Relaxed crystal structures

Ni6InTe2 (I4mm), relaxed in r2SCAN:
{"group": "I4mm", "cell": {"a": 3.761, "c": 19.253}, "sites": [["Ni", "2a", 0, 0, 0], ["Ni", "2a", 0, 0, 0.3064], ["Ni", "4b", 0, 0.5, 0.0938], ["Ni", "4b", 0, 0.5, 0.4042], ["In", "2a", 0, 0, 0.4989], ["Te", "2a", 0, 0, 0.1761], ["Te", "2a", 0, 0, 0.8152]]}

Ba5La3Te8 (R-3m), relaxed in r2SCAN:
{"group": "R-3m", "cell": {"a": 9.595, "c": 23.813}, "sites": [["Ba", "3a", 0, 0, 0], ["Ba", "3b", 0, 0, 0.5], ["Ba", "9d", 0.5, 0, 0.5], ["La", "9e", 0.5, 0, 0], ["Te", "6c", 0, 0, 0.2569], ["Te", "18h", 0.1614, 0.8386, 0.5885]]}
